Relaxed structures from a DFT study of Ge on Si's site at the Frank partial of interstitial type in Si (Fd-3m)

They can include metastable forms and reference structures, such as a clean host or a free molecule. Learned potentials proposed many of the starting structures, and made any amorphous part.

The defect in the dipole's cell (GeSi623, charge -2), relaxed in r2SCAN:
624
Lattice="20.0514 -20.3168 -0.0005 20.2121 20.3168 -0.0013 0 0 15.3992" pbc="T T T"
Si 25.35 -12.392 0.02
Si 18.63 -9.756 0.018
Si 14.093 -9.148 0.003
Si 20.881 -9.013 0.039
Si 14.126 -6.757 0.043
Si 25.561 6.77 0.042
Si 18.806 9.02 0.038
Si 25.594 9.162 0.002
Si 21.058 9.765 0.017
Si 14.34 12.402 0.02
Si 25.366 -10.049 0.059
Si 27.652 -9.518 0.103
Si 27.651 -7.136 0.119
Si 20.909 -6.662 0.079
Si 29.917 -6.554 0.131
Si 23.188 -5.979 0.1
Si 16.358 -5.89 0.066
Si 23.23 -3.605 0.14
Si 16.38 -3.511 0.119
Si 11.806 -2.802 0.12
Si 18.654 -2.736 0.129
Si 21.032 2.745 0.129
Si 27.882 2.86 0.116
Si 23.306 3.521 0.118
Si 16.451 3.608 0.141
Si 23.329 5.9 0.066
Si 16.496 5.984 0.1
Si 9.773 6.564 0.132
Si 18.776 6.669 0.079
Si 12.038 7.147 0.12
Si 12.038 9.528 0.103
Si 14.323 10.059 0.059
Si 29.936 -4.157 0.175
Si 25.515 -2.9 0.167
Si 18.706 -0.365 0.194
Si 20.977 0.374 0.193
Si 14.165 2.901 0.169
Si 9.755 4.167 0.177
Si 25.464 -0.489 0.278
Si 14.178 0.482 0.282
Si 11.921 -0.29 0.425
Ge 27.755 0.307 0.438
Si 8.306 -1.341 1.472
Si 31.379 1.348 1.471
Si 6.018 -1.139 1.597
Si 33.667 1.15 1.595
Si 19.744 -19.146 1.748
Si 35.848 -1.943 1.736
Si 33.739 -1.112 1.654
Si 5.955 1.123 1.654
Si 3.845 1.954 1.737
Si 37.809 1.983 1.73
Si 22.093 18.345 1.73
Si 19.946 19.158 1.748
Si 17.546 -15.99 1.834
Si 6.407 -4.777 1.839
Si 8.523 -3.637 1.841
Si 31.167 3.647 1.84
Si 33.283 4.789 1.839
Si 22.144 16.001 1.832
Si 24.112 -16.062 1.868
Si 19.743 -15.202 1.853
Si 26.436 -13.251 1.944
Si 13.05 -13.199 1.868
Si 19.738 -12.87 1.897
Si 15.236 -12.222 1.887
Si 21.975 -12.145 1.919
Si 15.248 -9.863 1.925
Si 10.794 -9.564 1.891
Si 17.48 -9.014 1.946
Si 10.868 -7.192 1.887
Si 33.333 -4.729 1.896
Si 35.63 -4.244 1.867
Si 6.357 4.74 1.897
Si 28.82 7.207 1.887
Si 22.207 9.024 1.945
Si 28.893 9.578 1.891
Si 24.439 9.875 1.924
Si 17.714 12.154 1.918
Si 24.453 12.235 1.885
Si 19.952 12.88 1.895
Si 26.639 13.212 1.865
Si 13.254 13.262 1.944
Si 19.947 15.212 1.851
Si 28.737 -10.438 2.031
Si 21.998 -9.809 1.961
Si 24.276 -9.183 1.986
Si 31.001 -7.49 2.041
Si 24.3 -6.82 2.022
Si 17.506 -6.652 1.987
Si 26.582 -6.202 2.048
Si 12.973 -6.013 1.971
Si 19.768 -5.883 2.008
Si 12.975 -3.583 2.036
Si 24.459 2.735 2.049
Si 19.881 3.528 2.05
Si 26.711 3.604 2.039
Si 19.918 5.892 2.007
Si 26.713 6.031 1.974
Si 13.107 6.212 2.048
Si 22.181 6.661 1.987
Si 15.388 6.83 2.022
Si 8.689 7.499 2.042
Si 15.413 9.193 1.985
Si 17.69 9.819 1.96
Si 10.953 10.448 2.031
Si 26.619 -3.794 2.084
Si 19.804 -3.52 2.05
Si 28.902 -3.156 2.141
Si 22.09 -2.793 2.069
Si 15.228 -2.725 2.051
Si 22.11 -0.417 2.129
Si 17.569 0.427 2.126
Si 17.595 2.802 2.068
Si 10.79 3.158 2.137
Si 13.069 3.805 2.084
Si 15.306 -0.332 2.179
Si 24.37 0.342 2.183
Si 10.881 0.721 2.425
Si 28.826 -0.727 2.461
Si 8.83 -0.069 3.334
Si 30.872 0.08 3.343
Si 5.043 -1.934 3.544
Si 34.645 1.946 3.541
Si 32.543 -1.584 3.576
Si 2.888 -1.163 3.645
Si 36.801 1.175 3.643
Si 7.155 1.595 3.573
Si 20.759 -18.343 3.678
Si 36.846 -1.14 3.661
Si 2.845 1.151 3.661
Si 18.932 18.355 3.677
Si 20.822 -16 3.773
Si 23.04 -15.263 3.795
Si 16.447 -15.222 3.765
Si 16.406 -12.898 3.808
Si 23.068 -12.949 3.841
Si 18.623 -12.097 3.826
Si 11.94 -10.223 3.817
Si 9.718 -6.539 3.802
Si 5.201 -4.224 3.755
Si 9.748 -4.153 3.789
Si 32.249 -3.87 3.818
Si 7.441 3.881 3.818
Si 29.943 4.166 3.789
Si 34.489 4.237 3.754
Si 29.971 6.552 3.801
Si 32.092 7.731 3.796
Si 27.747 10.238 3.816
Si 21.066 12.107 3.824
Si 27.809 12.6 3.795
Si 23.283 12.91 3.806
Si 16.621 12.959 3.84
Si 23.243 15.233 3.763
Si 16.651 15.274 3.795
Si 18.869 16.011 3.772
Si 25.35 -12.392 3.87
Si 25.366 -10.049 3.909
Si 18.631 -9.755 3.867
Si 14.092 -9.149 3.853
Si 20.882 -9.011 3.889
Si 14.126 -6.757 3.893
Si 20.912 -6.66 3.929
Si 16.358 -5.89 3.916
Si 23.329 5.9 3.916
Si 18.776 6.669 3.929
Si 25.56 6.773 3.894
Si 18.806 9.02 3.888
Si 25.594 9.164 3.853
Si 21.057 9.765 3.867
Si 14.323 10.059 3.908
Si 14.34 12.402 3.87
Si 27.652 -9.518 3.953
Si 27.651 -7.137 3.969
Si 29.918 -6.557 3.983
Si 23.191 -5.974 3.95
Si 29.937 -4.162 4.03
Si 23.236 -3.599 3.991
Si 16.379 -3.511 3.969
Si 25.522 -2.891 4.019
Si 11.806 -2.802 3.97
Si 18.654 -2.736 3.979
Si 18.704 -0.365 4.045
Si 20.975 0.374 4.046
Si 21.032 2.745 3.979
Si 27.884 2.814 3.969
Si 14.165 2.901 4.018
Si 23.308 3.52 3.968
Si 16.451 3.608 3.99
Si 9.755 4.167 4.027
Si 16.496 5.983 3.95
Si 9.773 6.564 3.982
Si 12.038 7.147 3.97
Si 12.038 9.528 3.953
Si 25.51 -0.473 4.131
Si 14.177 0.482 4.131
Si 11.921 -0.29 4.275
Si 27.768 0.301 4.284
Si 8.306 -1.341 5.322
Si 31.389 1.355 5.327
Si 6.019 -1.139 5.446
Si 33.675 1.151 5.447
Si 33.74 -1.111 5.507
Si 5.955 1.123 5.503
Si 19.744 -19.146 5.598
Si 35.848 -1.943 5.588
Si 3.845 1.954 5.587
Si 37.808 1.983 5.579
Si 22.093 18.345 5.579
Si 19.946 19.158 5.598
Si 24.112 -16.062 5.717
Si 17.546 -15.99 5.684
Si 19.743 -15.202 5.703
Si 13.051 -13.198 5.717
Si 19.738 -12.869 5.747
Si 15.236 -12.222 5.737
Si 10.794 -9.564 5.741
Si 10.868 -7.193 5.737
Si 6.407 -4.777 5.689
Si 33.333 -4.729 5.746
Si 35.63 -4.244 5.717
Si 8.523 -3.637 5.691
Si 31.168 3.651 5.691
Si 6.357 4.74 5.747
Si 33.283 4.79 5.688
Si 28.82 7.205 5.735
Si 28.893 9.577 5.74
Si 24.453 12.235 5.736
Si 19.952 12.88 5.745
Si 26.638 13.212 5.715
Si 19.947 15.212 5.701
Si 22.144 16.001 5.682
Si 26.436 -13.251 5.794
Si 21.975 -12.144 5.769
Si 15.249 -9.862 5.775
Si 21.998 -9.809 5.811
Si 24.276 -9.183 5.835
Si 17.481 -9.014 5.796
Si 17.506 -6.651 5.837
Si 12.973 -6.013 5.821
Si 26.715 6.024 5.82
Si 22.181 6.661 5.837
Si 22.207 9.024 5.795
Si 15.413 9.193 5.835
Si 17.69 9.819 5.81
Si 24.438 9.875 5.775
Si 17.714 12.154 5.768
Si 13.254 13.261 5.795
Si 28.737 -10.438 5.881
Si 31.001 -7.491 5.892
Si 24.301 -6.82 5.872
Si 26.582 -6.202 5.898
Si 19.769 -5.883 5.857
Si 26.62 -3.795 5.934
Si 12.975 -3.583 5.886
Si 19.806 -3.519 5.9
Si 22.092 -2.792 5.919
Si 15.228 -2.724 5.901
Si 24.46 2.735 5.9
Si 17.595 2.802 5.918
Si 19.882 3.529 5.9
Si 26.713 3.593 5.884
Si 13.068 3.805 5.934
Si 19.918 5.892 5.857
Si 13.107 6.212 5.898
Si 15.388 6.83 5.872
Si 8.689 7.499 5.891
Si 10.953 10.447 5.882
Si 28.899 -3.148 5.987
Si 22.117 -0.417 5.975
Si 15.306 -0.332 6.029
Si 24.381 0.342 6.029
Si 17.568 0.427 5.977
Si 10.79 3.158 5.987
Si 28.809 -0.71 6.28
Si 10.88 0.721 6.275
Si 8.83 -0.069 7.184
Si 30.86 0.081 7.186
Si 5.043 -1.934 7.394
Si 32.535 -1.583 7.425
Si 7.155 1.595 7.423
Si 34.649 1.947 7.394
Si 20.759 -18.343 7.527
Si 2.888 -1.163 7.495
Si 36.847 -1.14 7.512
Si 2.845 1.151 7.511
Si 36.804 1.175 7.495
Si 18.933 18.354 7.528
Si 20.822 -15.999 7.623
Si 23.04 -15.263 7.645
Si 16.448 -15.222 7.615
Si 5.201 -4.224 7.604
Si 9.748 -4.153 7.639
Si 29.942 4.166 7.639
Si 34.489 4.237 7.604
Si 32.091 7.731 7.645
Si 27.809 12.599 7.644
Si 23.243 15.234 7.613
Si 16.651 15.273 7.645
Si 18.869 16.011 7.621
Si 16.406 -12.898 7.658
Si 23.069 -12.948 7.691
Si 25.35 -12.392 7.72
Si 18.623 -12.096 7.675
Si 11.94 -10.223 7.667
Si 18.631 -9.755 7.717
Si 14.093 -9.149 7.703
Si 20.882 -9.011 7.739
Si 14.127 -6.757 7.743
Si 9.718 -6.539 7.652
Si 32.249 -3.87 7.667
Si 7.441 3.881 7.668
Si 29.971 6.552 7.651
Si 25.562 6.768 7.741
Si 18.806 9.02 7.738
Si 25.595 9.16 7.702
Si 21.057 9.765 7.716
Si 27.747 10.236 7.665
Si 21.066 12.107 7.674
Si 14.34 12.402 7.72
Si 23.283 12.911 7.656
Si 16.622 12.959 7.69
Si 25.366 -10.049 7.758
Si 27.652 -9.519 7.803
Si 27.651 -7.137 7.819
Si 20.912 -6.66 7.779
Si 29.916 -6.554 7.831
Si 23.192 -5.974 7.8
Si 16.358 -5.889 7.766
Si 23.237 -3.599 7.84
Si 16.38 -3.511 7.818
Si 11.806 -2.802 7.82
Si 18.655 -2.736 7.829
Si 21.033 2.745 7.828
Si 27.884 2.813 7.819
Si 23.308 3.52 7.818
Si 16.451 3.609 7.84
Si 23.33 5.899 7.766
Si 16.496 5.984 7.8
Si 9.773 6.564 7.832
Si 18.776 6.669 7.778
Si 12.038 7.146 7.82
Si 12.038 9.527 7.803
Si 14.324 10.059 7.758
Si 29.935 -4.157 7.876
Si 25.523 -2.891 7.868
Si 18.707 -0.365 7.893
Si 20.98 0.374 7.893
Si 14.165 2.901 7.868
Si 9.754 4.167 7.877
Si 25.511 -0.472 7.982
Si 14.176 0.483 7.981
Si 11.92 -0.29 8.124
Si 27.768 0.3 8.127
Si 8.306 -1.341 9.171
Si 31.384 1.354 9.172
Si 6.019 -1.139 9.296
Si 33.672 1.151 9.295
Si 19.746 -19.146 9.448
Si 35.845 -1.943 9.436
Si 33.735 -1.111 9.355
Si 5.954 1.123 9.353
Si 3.845 1.954 9.437
Si 37.811 1.984 9.43
Si 22.094 18.345 9.429
Si 19.948 19.158 9.447
Si 17.546 -15.99 9.534
Si 6.407 -4.777 9.538
Si 8.523 -3.637 9.541
Si 31.168 3.65 9.54
Si 33.283 4.79 9.538
Si 22.144 16.001 9.532
Si 24.112 -16.062 9.567
Si 19.743 -15.201 9.552
Si 26.436 -13.251 9.644
Si 13.05 -13.198 9.567
Si 19.738 -12.869 9.596
Si 15.236 -12.222 9.587
Si 21.975 -12.144 9.619
Si 15.249 -9.862 9.624
Si 10.794 -9.564 9.59
Si 17.481 -9.014 9.645
Si 10.868 -7.193 9.586
Si 33.333 -4.729 9.595
Si 35.63 -4.244 9.566
Si 6.357 4.74 9.597
Si 28.82 7.205 9.585
Si 22.207 9.024 9.644
Si 28.894 9.577 9.589
Si 24.438 9.875 9.622
Si 17.714 12.154 9.618
Si 24.453 12.235 9.584
Si 19.952 12.88 9.595
Si 26.638 13.212 9.564
Si 13.254 13.262 9.644
Si 19.947 15.212 9.551
Si 28.737 -10.438 9.731
Si 21.998 -9.809 9.66
Si 24.276 -9.183 9.685
Si 31.001 -7.491 9.739
Si 24.301 -6.82 9.721
Si 17.506 -6.651 9.687
Si 26.582 -6.202 9.747
Si 12.973 -6.013 9.671
Si 19.769 -5.883 9.707
Si 12.975 -3.583 9.735
Si 19.806 -3.519 9.749
Si 24.46 2.734 9.75
Si 19.881 3.529 9.749
Si 26.713 3.593 9.734
Si 19.918 5.892 9.706
Si 26.715 6.023 9.67
Si 13.107 6.212 9.748
Si 22.181 6.661 9.686
Si 15.388 6.83 9.722
Si 8.689 7.499 9.741
Si 15.413 9.193 9.685
Si 17.69 9.819 9.66
Si 10.953 10.447 9.731
Si 26.62 -3.795 9.783
Si 28.9 -3.149 9.836
Si 22.092 -2.792 9.768
Si 15.228 -2.724 9.75
Si 22.118 -0.417 9.825
Si 17.568 0.426 9.825
Si 17.595 2.802 9.768
Si 10.79 3.158 9.836
Si 13.069 3.805 9.784
Si 15.306 -0.332 9.878
Si 24.381 0.342 9.879
Si 28.81 -0.71 10.123
Si 10.88 0.721 10.125
Si 8.83 -0.069 11.034
Si 30.86 0.083 11.035
Si 5.043 -1.934 11.243
Si 34.649 1.947 11.241
Si 32.534 -1.583 11.275
Si 2.889 -1.163 11.345
Si 36.803 1.175 11.343
Si 7.155 1.595 11.273
Si 20.759 -18.343 11.378
Si 36.847 -1.14 11.359
Si 2.845 1.151 11.361
Si 18.933 18.355 11.376
Si 20.822 -16 11.473
Si 23.04 -15.263 11.495
Si 16.448 -15.222 11.464
Si 16.406 -12.898 11.508
Si 23.068 -12.949 11.541
Si 18.623 -12.096 11.525
Si 11.94 -10.223 11.516
Si 9.718 -6.539 11.501
Si 5.201 -4.224 11.454
Si 9.748 -4.153 11.489
Si 32.248 -3.87 11.517
Si 7.441 3.881 11.518
Si 29.942 4.167 11.488
Si 34.49 4.237 11.453
Si 29.971 6.553 11.5
Si 32.092 7.731 11.495
Si 25.594 9.163 11.55
Si 27.747 10.237 11.514
Si 21.066 12.107 11.524
Si 27.809 12.6 11.493
Si 23.284 12.91 11.506
Si 16.621 12.959 11.54
Si 23.243 15.233 11.463
Si 16.651 15.274 11.494
Si 18.869 16.011 11.471
Si 25.349 -12.392 11.569
Si 25.366 -10.049 11.608
Si 18.631 -9.755 11.567
Si 14.093 -9.149 11.552
Si 20.882 -9.011 11.588
Si 14.126 -6.757 11.592
Si 20.912 -6.66 11.628
Si 23.191 -5.974 11.65
Si 16.358 -5.89 11.615
Si 23.329 5.9 11.615
Si 16.496 5.983 11.65
Si 18.776 6.669 11.628
Si 25.56 6.772 11.588
Si 18.806 9.02 11.588
Si 21.057 9.765 11.566
Si 14.323 10.059 11.608
Si 14.34 12.402 11.569
Si 27.652 -9.519 11.652
Si 27.651 -7.138 11.669
Si 29.917 -6.557 11.679
Si 29.936 -4.162 11.723
Si 23.236 -3.599 11.69
Si 16.379 -3.511 11.668
Si 25.522 -2.892 11.717
Si 11.806 -2.802 11.67
Si 18.654 -2.736 11.678
Si 18.704 -0.365 11.742
Si 20.975 0.374 11.74
Si 21.032 2.745 11.678
Si 27.884 2.813 11.669
Si 14.165 2.901 11.718
Si 23.307 3.521 11.667
Si 16.451 3.608 11.69
Si 9.754 4.167 11.726
Si 9.773 6.564 11.682
Si 12.038 7.147 11.669
Si 12.038 9.528 11.653
Si 25.512 -0.473 11.832
Si 14.177 0.482 11.831
Si 11.921 -0.29 11.974
Si 27.771 0.297 11.973
Si 8.306 -1.341 13.021
Si 31.388 1.356 13.021
Si 6.019 -1.139 13.146
Si 33.674 1.152 13.143
Si 33.739 -1.111 13.202
Si 5.955 1.123 13.203
Si 19.744 -19.146 13.298
Si 35.848 -1.943 13.284
Si 3.845 1.954 13.287
Si 37.808 1.983 13.28
Si 22.093 18.345 13.279
Si 19.946 19.158 13.297
Si 24.112 -16.062 13.417
Si 17.545 -15.99 13.384
Si 19.743 -15.202 13.402
Si 13.051 -13.197 13.416
Si 19.738 -12.87 13.446
Si 15.236 -12.222 13.436
Si 10.794 -9.564 13.44
Si 10.868 -7.192 13.436
Si 6.407 -4.777 13.388
Si 33.333 -4.73 13.445
Si 35.63 -4.244 13.416
Si 8.523 -3.637 13.39
Si 31.17 3.653 13.389
Si 6.357 4.74 13.446
Si 33.285 4.791 13.387
Si 28.82 7.207 13.434
Si 28.893 9.578 13.439
Si 24.453 12.235 13.435
Si 19.952 12.88 13.445
Si 26.639 13.212 13.414
Si 19.947 15.212 13.4
Si 22.144 16.001 13.382
Si 26.436 -13.251 13.494
Si 21.975 -12.145 13.468
Si 15.249 -9.862 13.474
Si 21.998 -9.809 13.51
Si 24.275 -9.184 13.535
Si 17.481 -9.014 13.495
Si 17.506 -6.651 13.536
Si 12.973 -6.013 13.521
Si 26.713 6.03 13.516
Si 22.181 6.661 13.537
Si 22.207 9.024 13.495
Si 15.413 9.193 13.535
Si 17.69 9.819 13.51
Si 24.439 9.875 13.473
Si 17.714 12.154 13.467
Si 13.254 13.261 13.494
Si 28.737 -10.438 13.581
Si 31.001 -7.49 13.59
Si 24.3 -6.821 13.571
Si 26.581 -6.203 13.597
Si 19.769 -5.883 13.557
Si 26.62 -3.797 13.632
Si 12.975 -3.583 13.585
Si 19.804 -3.52 13.599
Si 22.09 -2.794 13.617
Si 15.228 -2.725 13.6
Si 24.458 2.735 13.599
Si 17.595 2.802 13.618
Si 19.881 3.529 13.599
Si 26.709 3.603 13.577
Si 13.069 3.805 13.633
Si 19.918 5.892 13.556
Si 13.107 6.212 13.597
Si 15.388 6.83 13.571
Si 8.689 7.499 13.591
Si 10.953 10.448 13.581
Si 28.901 -3.154 13.68
Si 22.109 -0.418 13.671
Si 15.306 -0.332 13.728
Si 24.369 0.342 13.721
Si 17.569 0.427 13.675
Si 10.79 3.158 13.686
Si 28.83 -0.723 13.953
Si 10.88 0.721 13.975
Si 8.83 -0.069 14.883
Si 30.866 0.075 14.877
Si 5.043 -1.934 15.093
Si 32.541 -1.585 15.122
Si 7.155 1.595 15.123
Si 34.646 1.946 15.093
Si 20.758 -18.343 15.227
Si 2.888 -1.163 15.194
Si 36.847 -1.14 15.209
Si 2.845 1.151 15.211
Si 36.801 1.175 15.194
Si 18.932 18.355 15.226
Si 20.822 -16 15.322
Si 23.04 -15.263 15.345
Si 16.447 -15.222 15.315
Si 5.201 -4.224 15.304
Si 9.748 -4.153 15.339
Si 29.949 4.178 15.338
Si 34.489 4.237 15.303
Si 32.094 7.734 15.345
Si 27.809 12.6 15.344
Si 23.243 15.234 15.313
Si 16.65 15.274 15.344
Si 18.869 16.011 15.321
Si 16.405 -12.899 15.358
Si 23.068 -12.948 15.39
Si 18.623 -12.097 15.375
Si 11.94 -10.221 15.366
Si 9.718 -6.539 15.351
Si 32.25 -3.871 15.366
Si 7.441 3.881 15.368
Si 29.973 6.561 15.35
Si 27.747 10.237 15.365
Si 21.066 12.107 15.373
Si 23.283 12.91 15.356
Si 16.621 12.959 15.389
